Relaxed structures from a DFT study of these cases:
- an O vacancy with added N near the interface of amorphous Al2O3 on amorphous InGaZnO4
- an O vacancy near the interface of amorphous Al2O3 on amorphous InGaZnO4

They can include metastable forms and reference structures, such as a clean host or a free molecule. Learned potentials proposed many of the starting structures, and made any amorphous part.

A periodic cell (Al52Ga20In20NO157Zn20, charge +3), relaxed in r2SCAN:
270
Lattice="11 0 0 0 11 0 0 0 25.6374" pbc="T T T"
O 7.613 9.498 0.235
O 0.323 9.922 0.272
Ga 8.317 3.829 0.397
In 2.605 3.961 0.552
O 5.692 7.167 0.61
Zn 3.601 0.549 0.744
Zn 7.103 0.295 0.819
Ga 5.707 5.309 1.12
O 8.976 5.403 1.148
In 3.596 7.525 1.107
In 9.449 9.109 1.07
O 5.884 3.266 1.216
In 10.979 6.174 1.246
O 1.43 7.737 1.162
O 3.859 5.395 1.38
O 9.121 2.707 1.638
O 3.355 9.823 1.637
O 3.125 2.212 1.683
Zn 0.021 2.911 1.698
O 0.436 0.988 1.786
Zn 1.481 9.649 1.892
O 0.956 4.491 2.206
O 5.824 0.304 2.396
O 8.748 10.689 2.396
Ga 5.758 2.14 2.598
O 9.634 7.602 2.569
O 6.396 5.595 2.89
Zn 8.448 5.878 3.004
Ga 10.329 0.336 3.082
O 4.301 7.711 3.106
Ga 2.827 2.047 3.472
Zn 8.829 2.92 3.529
O 0.35 9.758 3.501
In 4.257 9.893 3.542
O 0.988 6.727 3.716
O 7.139 2.14 3.83
O 4.569 2.73 3.909
Zn 4.935 4.746 3.961
Ga 1.294 4.885 4.01
Ga 10.704 8.021 4.025
In 7.342 10.954 4.126
O 2.915 0.398 4.23
Zn 2.831 7.128 4.226
O 9.374 4.582 4.273
In 6.036 7.35 4.302
O 1.588 3.014 4.364
O 10.059 1.486 4.482
O 6.007 9.41 4.518
O 3.157 5.211 4.6
O 7.94 6.917 4.995
Zn 1.565 10.227 5.013
O 2.887 8.836 5.099
O 8.745 10.05 5.426
Ga 5.704 2.472 5.489
O 6.139 4.285 5.513
Zn 0.093 2.948 5.651
O 10.653 8.159 5.836
O 6.568 0.936 5.923
O 0.804 4.906 5.926
In 8.267 5.004 5.957
O 5.031 6.835 6.098
In 9.728 0.541 6.444
In 2.746 4.088 6.418
O 4.113 2.388 6.579
In 8.635 8.256 6.601
O 0.771 10.764 6.7
Zn 0.224 6.509 6.769
In 3.794 8.25 6.895
Zn 2.699 0.942 6.997
O 9.702 2.616 7.02
O 1.471 2.527 7.16
O 4.109 10.385 7.22
Zn 5.629 5.371 7.277
O 9.339 6.31 7.409
O 1.703 7.636 7.592
In 6.287 10.805 7.592
O 7.384 4.388 7.752
O 6.998 8.831 7.792
Ga 0.725 9.236 7.77
O 8.374 0.393 8.088
O 3.979 4.535 8.097
In 8.035 2.521 8.443
Ga 4.348 2.67 8.518
O 6.018 1.837 8.57
O 10.042 9.014 8.566
In 0.184 3.033 8.756
Zn 8.417 5.495 9.011
O 4.127 8.306 9.002
O 3.251 1.14 9.056
Ga 3.768 10.207 9.085
O 5.91 6.098 9.165
O 1.864 9.755 9.233
O 10.839 1.149 9.594
O 9.359 3.795 9.602
Zn 2.167 7.646 9.583
In 6.24 8.107 9.59
O 5.554 10.359 9.826
In 9.28 10.878 9.918
Zn 1.552 0.491 10.032
O 1.659 3.846 9.959
Ga 4.56 5.237 10.061
Ga 9.918 7.85 10.067
O 8.245 7.024 10.243
O 4.505 3.359 10.348
O 0.427 6.892 10.346
Zn 6.045 1.315 10.453
O 7.98 1.455 10.552
O 3.134 6.34 10.675
Ga 2.836 2.937 11.139
O 9.69 9.33 11.225
In 1.177 5.279 11.524
In 9.146 2.826 11.58
O 2.12 1.329 11.652
O 3.193 9.2 11.675
Zn 4.809 10.256 11.839
O 5.419 5.908 11.854
Ga 4.152 7.432 11.887
Zn 7.484 6.187 11.974
O 5.764 8.521 11.987
O 5.087 1.105 12.086
O 10.866 3.681 12.156
O 7.911 4.353 12.402
O 2.782 4.154 12.498
O 10.036 1.081 12.723
Ga 0.876 1.21 12.982
Ga 9.723 8.887 13.002
Zn 4.362 4.926 13.145
O 8.19 7.751 13.182
O 0.502 8.238 13.299
Ga 2.236 9.082 13.253
O 3.246 7.26 13.456
Ga 5.896 1.615 13.572
O 0.549 5.528 13.606
Ga 6.599 8.548 13.71
Al 10.923 3.932 13.924
O 1.475 10.704 13.88
O 7.613 2.031 13.983
O 5.631 3.576 14.059
Al 7.646 3.905 14.084
O 6.316 10.344 14.172
O 0.858 2.477 14.29
Al 0.644 6.958 14.503
O 9.469 9.904 14.488
In 9.347 1.034 14.754
O 9.346 3.696 14.788
O 7.441 5.535 14.965
O 3.067 9.156 15.033
O 4.314 5.57 15.179
O 5.741 7.668 15.219
N 4.931 1.796 15.329
Al 3.637 7.43 15.256
O 10.222 7.213 15.492
Al 4.521 3.715 15.577
O 1.958 6.718 15.639
Al 1.923 10.374 15.616
O 2.817 3.555 15.742
Al 5.923 5.904 15.845
Al 8.697 6.429 15.937
Al 9.822 8.956 15.931
Al 6.461 10.7 15.856
Al 1.287 2.49 16.028
O 0.437 4.236 16.134
O 2.24 0.998 16.191
Al 2.017 5.054 16.161
O 5.473 1.218 16.285
O 8.236 8.193 16.342
O 8.054 0.141 16.371
O 0.411 9.649 16.384
O 10.489 1.819 16.462
Al 9.767 3.529 16.663
O 5.763 4.218 16.733
O 5.59 9.647 16.924
O 8.888 5.113 17.132
Al 6.64 8.206 17.072
O 8.046 2.751 17.234
O 3.91 7.571 17.238
O 6.665 6.436 17.422
Al 7.281 4.287 17.61
O 2.688 10.098 17.577
Al 8.027 1.117 17.847
Al 4.136 9.218 17.839
O 2.426 5.188 17.862
Al 2.477 0.971 17.98
O 1.474 2.555 17.998
Al 0.945 9.53 18.098
Al 2.755 6.818 18.381
O 10.268 3.464 18.547
O 1.408 7.913 18.605
O 6.606 0.503 18.701
Al 10.901 1.774 18.717
Al 1.133 4.245 18.722
O 10.231 9.07 18.71
O 3.862 1.46 18.833
O 6.912 8.48 18.816
O 0.967 0.191 18.861
O 9.398 0.782 18.879
O 0.12 5.697 18.94
Al 7.273 6.734 19.2
O 7.495 4.675 19.331
Al 9.475 4.981 19.301
Al 10.718 7.394 19.335
O 8.987 6.761 19.412
Al 5.368 1.433 19.583
O 4.544 9.143 19.596
Al 6.364 9.889 19.837
Al 9.452 10.251 19.769
O 3.519 6.637 19.971
O 1.89 4.203 20.395
O 6.026 6.314 20.384
O 0.535 1.897 20.48
O 6.2 2.676 20.584
O 7.949 10.222 20.612
Al 4.899 7.631 20.739
Al 0.958 0.179 20.807
O 5.302 0.172 20.822
Al 6.235 4.554 20.843
O 2.155 9.85 20.889
O 9.841 4.653 21.017
Al 3.002 5.399 21.099
O 0.151 7.453 21.055
O 10.455 10.346 21.17
Al 3.906 10.054 21.261
O 6.171 8.753 21.477
Al 1.337 2.973 21.561
O 4.442 4.467 21.612
Al 1.655 8.163 21.83
Al 0.126 5.758 21.87
Al 6.777 1.711 22.037
O 3.668 8.312 22
O 1.912 6.286 22.181
Al 7.561 9.593 22.212
O 7.25 4.831 22.345
O 8.412 2.352 22.409
O 2.773 2.385 22.488
Al 8.949 4.237 22.498
O 1.005 0.485 22.604
O 0.533 3.991 22.722
O 3.894 10.86 22.917
O 6.914 0.101 22.982
Al 4.188 3.338 22.966
Al 10.608 10.256 22.972
O 9.829 5.947 23.118
O 9.055 9.091 23.056
O 5.68 2.43 23.215
O 0.794 8.869 23.308
Al 2.498 0.825 23.371
O 5.048 6.427 23.446
Al 6.594 5.758 23.728
Al 4.198 7.898 23.664
Al 9.304 7.461 23.812
Al 5.378 10.832 23.887
Al 8.868 1.831 24.051
O 7.599 7.159 24.211
O 10.057 0.546 24.294
O 9.395 3.62 24.319
O 5.424 9.098 24.267
Al 0.182 3.985 24.422
O 4.078 3.486 24.721
O 2.866 8.038 24.766
O 2.195 0.545 25.033
Al 5.76 2.669 25.093
O 6.712 4.621 25.121
Al 1.083 8.395 25.057
O 7.562 1.972 25.247
Al 6.616 8.226 25.25
O 5.256 0.841 25.325
O 1.053 5.215 25.275
O 10.304 7.675 25.259
O 0.655 2.604 25.398
Al 0.507 0.762 25.58

A periodic cell (Al52Ga20In20NO157Zn20, charge +3), relaxed in r2SCAN:
270
Lattice="11 0 0 0 11 0 0 0 25.6374" pbc="T T T"
O 7.598 9.495 0.239
O 0.312 9.924 0.261
Ga 8.303 3.796 0.371
In 2.586 3.955 0.537
O 5.673 7.156 0.599
Zn 3.586 0.548 0.744
Zn 7.096 0.295 0.823
Ga 5.693 5.298 1.105
O 8.96 5.378 1.115
In 3.576 7.513 1.115
In 9.44 9.108 1.061
O 5.869 3.262 1.203
In 10.959 6.166 1.229
O 1.413 7.735 1.165
O 3.844 5.382 1.377
O 9.11 2.689 1.629
O 3.341 9.823 1.638
O 3.114 2.213 1.679
Zn 0.008 2.911 1.691
O 0.426 0.986 1.776
Zn 1.467 9.653 1.886
O 0.936 4.495 2.201
O 5.811 0.301 2.399
O 8.732 10.686 2.389
Ga 5.736 2.138 2.587
O 9.622 7.585 2.55
O 6.381 5.593 2.874
Zn 8.428 5.863 2.969
Ga 10.315 0.335 3.068
O 4.28 7.709 3.108
Ga 2.809 2.041 3.467
Zn 8.814 2.915 3.516
O 0.333 9.755 3.495
In 4.237 9.894 3.543
O 0.987 6.729 3.726
O 7.118 2.145 3.822
O 4.551 2.724 3.902
Zn 4.912 4.743 3.936
Ga 1.284 4.886 4.004
Ga 10.687 8.011 4.008
In 7.322 10.955 4.121
O 2.888 0.395 4.233
O 9.356 4.582 4.25
O 1.569 3.015 4.347
Zn 2.824 7.129 4.256
In 6.017 7.349 4.29
O 10.046 1.48 4.472
O 5.985 9.413 4.524
O 3.144 5.206 4.599
O 7.92 6.923 4.975
Zn 1.541 10.213 5.02
O 2.886 8.846 5.113
O 8.727 10.044 5.41
Ga 5.698 2.475 5.476
O 6.116 4.294 5.49
Zn 0.085 2.936 5.636
O 10.63 8.157 5.816
O 6.569 0.944 5.926
O 0.793 4.898 5.929
In 8.24 5.01 5.924
O 5.016 6.845 6.093
In 9.723 0.523 6.427
In 2.737 4.077 6.417
O 4.114 2.377 6.574
In 8.616 8.252 6.579
Zn 0.217 6.52 6.742
O 0.765 10.752 6.719
In 3.808 8.275 6.905
Zn 2.711 0.931 7.003
O 9.706 2.592 7.013
O 1.468 2.498 7.136
Zn 5.605 5.369 7.263
O 4.107 10.395 7.267
O 9.324 6.311 7.378
O 1.7 7.654 7.585
In 6.28 10.804 7.593
O 7.372 4.366 7.714
O 6.995 8.833 7.795
Ga 0.742 9.252 7.818
O 8.372 0.384 8.073
O 3.972 4.525 8.086
In 8.019 2.506 8.418
Ga 4.349 2.669 8.51
O 6.01 1.818 8.577
O 10.046 9.028 8.579
In 0.167 3.014 8.721
Zn 8.402 5.488 8.96
O 4.129 8.314 9.015
O 3.243 1.147 9.082
O 5.918 6.089 9.138
Ga 3.791 10.218 9.155
O 1.878 9.748 9.298
Zn 2.196 7.614 9.549
O 10.812 1.164 9.644
O 9.337 3.789 9.569
In 6.24 8.1 9.596
O 1.652 3.836 9.896
O 5.565 10.354 9.882
In 9.264 10.856 9.898
Zn 1.534 0.503 10.036
Ga 4.609 5.222 10.105
Ga 9.917 7.844 10.059
O 8.259 7.003 10.206
O 4.507 3.337 10.339
O 0.439 6.906 10.317
Zn 6.027 1.285 10.464
O 7.975 1.434 10.549
O 3.154 6.355 10.681
Ga 2.82 2.925 11.089
O 9.678 9.317 11.233
In 9.149 2.825 11.528
In 1.194 5.292 11.454
O 2.095 1.334 11.664
O 5.431 5.816 11.808
O 3.338 9.21 11.835
Zn 7.45 6.118 11.852
Ga 4.192 7.423 11.895
O 5.872 8.382 11.903
O 10.855 3.721 12.088
Zn 5.074 10.209 12.098
O 5.161 1.117 12.154
O 2.725 4.145 12.431
O 7.921 4.333 12.406
O 10.013 1.174 12.784
Ga 0.865 1.296 13.01
Ga 9.724 8.834 12.996
Zn 4.187 5.05 13.204
O 8.286 7.587 13.171
Ga 2.178 9.236 13.229
O 0.551 8.255 13.298
Ga 5.803 2.016 13.536
O 3.526 6.99 13.528
O 0.611 5.567 13.569
Ga 6.665 8.289 13.688
Al 10.972 3.984 13.826
O 1.421 10.781 13.922
O 6.363 10.062 13.999
O 7.556 2.212 14.095
O 5.323 3.687 14.123
Al 7.825 4.022 14.118
O 0.922 2.592 14.284
Al 0.663 6.965 14.515
O 9.464 9.886 14.46
In 9.294 1.031 14.76
O 9.47 3.871 14.8
O 7.409 5.537 15.02
O 3.015 9.126 14.952
N 5.421 1.2 15.327
Al 3.655 7.426 15.303
O 5.743 7.602 15.252
O 10.215 7.21 15.469
O 4.196 5.579 15.573
Al 1.909 10.367 15.648
Al 6.414 10.612 15.636
Al 4.519 3.736 15.732
O 1.952 6.755 15.66
O 2.834 3.495 15.813
Al 9.818 8.943 15.906
Al 1.282 2.517 16.045
Al 5.9 5.888 15.965
Al 8.7 6.43 15.959
O 2.192 0.997 16.209
O 4.961 1.894 16.223
Al 2.167 5.087 16.19
O 7.949 0.158 16.273
O 0.538 4.277 16.332
O 8.232 8.198 16.334
O 10.478 1.859 16.377
O 0.388 9.64 16.387
Al 9.829 3.57 16.68
O 5.826 4.205 16.825
O 5.581 9.69 16.863
Al 6.633 8.242 17.076
O 8.088 2.737 17.207
O 8.896 5.126 17.159
O 3.915 7.661 17.28
O 6.668 6.481 17.476
O 2.66 10.091 17.541
Al 7.347 4.245 17.664
Al 7.992 1.094 17.785
O 2.492 5.228 17.913
Al 4.155 9.303 17.859
Al 2.428 0.96 17.995
O 1.451 2.531 18.041
Al 0.916 9.524 18.105
Al 2.777 6.87 18.407
O 10.247 3.46 18.571
Al 1.117 4.281 18.637
O 1.403 7.928 18.637
O 6.569 0.53 18.673
O 10.211 9.061 18.714
O 9.381 0.76 18.813
Al 10.883 1.787 18.785
O 6.922 8.538 18.815
O 0.941 0.175 18.882
O 3.8 1.339 18.925
O 0.098 5.714 18.921
Al 7.276 6.778 19.215
Al 9.476 4.993 19.337
O 7.522 4.674 19.365
Al 10.714 7.398 19.356
O 8.981 6.777 19.463
Al 5.347 1.456 19.578
O 4.568 9.24 19.621
Al 9.451 10.26 19.763
Al 6.382 9.93 19.853
O 3.531 6.694 19.999
O 1.87 4.231 20.36
O 6.031 6.337 20.387
O 0.506 1.885 20.519
O 6.162 2.713 20.552
O 7.957 10.277 20.629
Al 0.96 0.17 20.827
Al 6.228 4.569 20.839
Al 4.912 7.655 20.778
O 5.39 0.251 20.893
O 2.174 9.863 20.898
O 9.855 4.642 21.038
Al 2.994 5.413 21.078
O 0.158 7.447 21.071
O 10.455 10.336 21.167
Al 3.924 10.098 21.271
Al 1.342 3.003 21.532
O 6.194 8.778 21.477
O 4.428 4.48 21.601
Al 1.667 8.166 21.834
Al 0.138 5.754 21.897
Al 6.705 1.652 21.984
O 3.686 8.35 22.015
O 1.931 6.3 22.187
Al 7.578 9.609 22.225
O 7.238 4.838 22.34
O 8.349 2.329 22.366
O 2.765 2.377 22.454
Al 8.918 4.209 22.484
O 1.002 0.459 22.622
O 0.577 4.011 22.724
Al 4.174 3.335 22.943
O 3.903 10.883 22.925
O 6.936 0.09 23.035
Al 10.607 10.242 22.975
O 9.831 5.935 23.136
O 9.063 9.079 23.054
O 5.652 2.404 23.194
O 0.796 8.859 23.311
Al 2.493 0.835 23.371
O 5.05 6.445 23.419
Al 6.586 5.761 23.721
Al 4.188 7.903 23.675
Al 9.298 7.449 23.813
Al 5.38 10.833 23.908
Al 8.816 1.795 24.002
O 7.591 7.159 24.214
O 10.032 0.539 24.279
O 9.381 3.585 24.271
O 5.407 9.101 24.285
Al 0.161 3.982 24.405
O 4.06 3.483 24.7
O 2.856 8.028 24.775
O 2.186 0.557 25.033
Al 5.741 2.67 25.074
O 6.69 4.611 25.102
Al 1.074 8.389 25.057
O 7.547 1.979 25.236
O 5.248 0.845 25.339
O 1.033 5.211 25.268
O 10.294 7.673 25.26
Al 6.604 8.222 25.253
O 0.637 2.607 25.391
Al 0.489 0.766 25.565

A periodic cell (Al52Ga20In20NO157Zn20, charge +2, net moment 1 μB), relaxed in r2SCAN:
270
Lattice="11 0 0 0 11 0 0 0 25.6374" pbc="T T T"
O 7.605 9.496 0.234
O 0.313 9.922 0.253
Ga 8.305 3.799 0.374
In 2.582 3.957 0.527
O 5.691 7.154 0.615
Zn 3.569 0.558 0.738
Zn 7.091 0.293 0.816
Ga 5.69 5.294 1.12
O 8.961 5.378 1.124
In 3.582 7.516 1.099
O 1.415 7.735 1.149
In 9.446 9.106 1.063
O 5.86 3.257 1.21
In 10.964 6.164 1.229
O 3.839 5.391 1.348
O 9.104 2.692 1.634
O 3.355 9.81 1.602
O 3.091 2.22 1.668
Zn 0.004 2.902 1.686
O 0.414 0.978 1.769
Zn 1.48 9.654 1.877
O 0.938 4.482 2.197
O 5.826 0.296 2.39
O 8.751 10.669 2.405
O 9.633 7.578 2.547
Ga 5.771 2.131 2.601
O 6.38 5.57 2.891
Zn 8.435 5.853 2.989
Ga 10.333 0.321 3.089
O 4.291 7.696 3.096
Ga 2.817 2.036 3.46
Zn 8.834 2.896 3.533
O 0.357 9.743 3.491
In 4.262 9.879 3.511
O 1.005 6.718 3.7
O 7.144 2.115 3.837
O 4.564 2.699 3.905
Zn 4.94 4.716 3.983
Ga 1.3 4.875 3.998
Ga 10.708 8 3.999
O 2.886 0.361 4.149
In 7.343 10.938 4.142
Zn 2.839 7.118 4.25
O 9.352 4.569 4.265
In 6.018 7.328 4.309
O 1.587 3.003 4.366
O 10.068 1.471 4.489
O 6.008 9.388 4.49
O 3.159 5.195 4.591
O 7.925 6.901 4.988
Zn 1.577 10.206 5.02
O 2.916 8.833 5.106
O 8.752 10.052 5.44
Ga 5.669 2.435 5.512
O 6.121 4.244 5.53
Zn 0.083 2.946 5.662
O 10.637 8.138 5.8
O 6.523 0.891 5.928
O 0.801 4.9 5.909
In 8.244 4.989 5.952
O 5.026 6.819 6.118
In 2.735 4.061 6.414
In 9.739 0.531 6.475
O 4.077 2.34 6.582
In 8.636 8.245 6.596
Zn 0.23 6.514 6.744
O 0.795 10.746 6.712
In 3.82 8.271 6.914
O 9.677 2.61 7.019
Zn 2.666 0.919 7.086
O 1.442 2.519 7.175
Zn 5.607 5.364 7.332
O 4.084 10.38 7.294
O 9.35 6.292 7.386
O 1.706 7.649 7.575
In 6.272 10.796 7.637
O 7.378 4.394 7.758
O 6.985 8.804 7.781
Ga 0.752 9.253 7.828
O 8.36 0.382 8.098
O 3.955 4.507 8.074
In 8.015 2.516 8.456
Ga 4.337 2.671 8.525
O 10.047 9.003 8.548
O 6.006 1.841 8.582
In 0.165 3.008 8.788
Zn 8.463 5.473 8.993
O 4.134 8.29 9.024
O 3.248 1.137 9.111
O 5.894 6.065 9.229
Ga 3.795 10.187 9.194
O 1.877 9.721 9.307
O 10.855 1.07 9.499
Zn 2.183 7.58 9.54
O 9.34 3.766 9.621
In 6.244 8.096 9.603
O 5.599 10.365 9.834
In 9.26 10.886 9.94
O 1.658 3.807 9.972
Ga 9.929 7.84 10.045
Zn 1.548 0.469 10.075
Ga 4.602 5.213 10.207
O 8.263 7.009 10.197
O 0.429 6.868 10.313
O 4.512 3.337 10.354
Zn 6.015 1.298 10.486
O 7.968 1.458 10.552
O 3.13 6.341 10.688
Ga 2.853 2.905 11.152
O 9.68 9.313 11.211
In 1.199 5.265 11.506
O 2.082 1.331 11.678
In 9.047 2.834 11.66
O 3.359 9.283 11.763
O 5.363 5.845 11.936
Zn 7.455 6.172 11.87
Ga 4.154 7.437 11.892
O 5.855 8.382 11.852
O 10.776 3.748 12.134
O 5.153 1.151 12.167
Zn 5.062 10.239 12.151
O 7.849 4.404 12.424
O 2.803 4.146 12.478
O 10.02 1.099 12.731
Ga 0.853 1.227 13.021
Ga 9.737 8.842 12.979
O 8.279 7.621 13.16
Ga 2.259 9.126 13.235
Zn 4.271 4.965 13.327
O 0.535 8.24 13.263
O 3.205 7.229 13.444
O 0.673 5.508 13.596
Ga 6.635 8.299 13.643
Ga 5.826 1.87 13.665
O 7.654 2.167 13.885
Al 10.91 3.978 13.885
O 6.359 10.08 13.946
O 1.452 10.713 13.888
Al 7.626 4.021 14.128
O 5.591 3.663 14.231
O 0.857 2.547 14.272
Al 0.71 6.952 14.465
O 9.504 9.883 14.457
In 9.248 1.004 14.732
O 9.36 3.917 14.808
O 5.593 7.587 15.03
O 3.092 9.19 15.004
O 7.355 5.591 15.071
Al 3.64 7.463 15.238
N 5.231 1.101 15.326
O 4.186 5.563 15.373
O 10.245 7.168 15.406
Al 1.934 10.378 15.612
Al 6.28 10.629 15.599
O 1.954 6.768 15.665
O 2.872 3.485 15.751
Al 4.605 3.658 15.802
Al 8.722 6.409 15.907
Al 9.912 8.906 15.854
Al 1.289 2.519 16.016
Al 5.838 6.036 15.999
Al 2.186 5.071 16.107
O 7.853 0.149 16.239
O 2.148 0.986 16.218
O 0.525 4.266 16.223
O 5.006 1.939 16.327
O 8.339 8.198 16.331
O 10.43 1.86 16.375
O 0.449 9.606 16.379
Al 9.789 3.578 16.64
O 5.741 4.417 16.942
O 5.661 9.598 16.891
O 8.014 2.753 17.18
O 8.869 5.15 17.174
O 3.898 7.605 17.232
Al 6.917 8.428 17.273
O 6.629 6.699 17.508
O 2.719 10.105 17.592
Al 7.928 1.094 17.737
Al 7.312 4.265 17.657
Al 4.186 9.232 17.816
O 2.489 5.197 17.851
Al 2.447 0.968 17.987
O 1.439 2.546 18.001
Al 0.95 9.527 18.102
Al 2.766 6.838 18.362
O 10.225 3.464 18.525
Al 1.135 4.269 18.621
O 1.416 7.92 18.627
O 6.535 0.533 18.689
Al 10.853 1.776 18.706
O 10.233 9.071 18.725
O 0.931 0.188 18.847
O 9.338 0.749 18.76
O 0.122 5.706 18.905
O 3.721 1.39 19.042
O 7.166 8.652 18.973
Al 7.306 6.784 19.246
Al 9.489 4.994 19.3
Al 10.732 7.402 19.34
O 7.498 4.72 19.354
O 9.013 6.766 19.458
Al 5.314 1.482 19.575
O 4.635 9.211 19.592
Al 9.411 10.265 19.752
Al 6.4 9.998 19.913
O 3.54 6.687 19.963
O 1.879 4.229 20.344
O 6.048 6.378 20.414
O 0.483 1.897 20.471
O 6.165 2.726 20.546
O 7.956 10.431 20.716
Al 0.952 0.182 20.777
Al 6.224 4.586 20.834
Al 4.913 7.683 20.755
O 5.367 0.276 20.907
O 2.176 9.869 20.869
O 9.85 4.639 21.014
Al 2.998 5.419 21.055
O 0.162 7.445 21.059
O 10.457 10.33 21.138
Al 3.917 10.114 21.259
Al 1.331 2.994 21.502
O 6.198 8.822 21.504
O 4.433 4.495 21.593
Al 1.666 8.169 21.815
Al 0.137 5.75 21.874
Al 6.705 1.652 21.975
O 3.688 8.354 21.997
O 1.935 6.299 22.168
O 7.239 4.846 22.337
Al 7.58 9.649 22.259
O 8.347 2.337 22.363
O 2.761 2.388 22.442
Al 8.918 4.208 22.466
O 0.999 0.477 22.581
O 0.567 4.003 22.704
Al 4.173 3.343 22.932
Al 10.613 10.253 22.943
O 3.888 10.879 22.925
O 6.923 0.113 23.076
O 9.832 5.94 23.115
O 9.069 9.087 23.051
O 5.654 2.418 23.186
O 0.802 8.871 23.294
Al 2.481 0.845 23.352
O 5.051 6.447 23.439
Al 6.588 5.761 23.725
Al 4.189 7.907 23.661
Al 9.3 7.452 23.802
Al 5.36 10.835 23.916
Al 8.808 1.798 23.996
O 7.595 7.161 24.212
O 10.033 0.543 24.26
O 9.375 3.591 24.266
O 5.399 9.102 24.298
Al 0.157 3.977 24.39
O 4.055 3.486 24.691
O 2.852 8.025 24.755
O 2.173 0.56 25.014
Al 1.072 8.393 25.043
Al 5.737 2.675 25.072
O 6.689 4.609 25.107
O 7.545 1.981 25.239
O 10.297 7.672 25.248
O 5.232 0.856 25.338
O 1.025 5.205 25.258
Al 6.606 8.221 25.255
O 0.624 2.603 25.382
Al 0.48 0.763 25.558
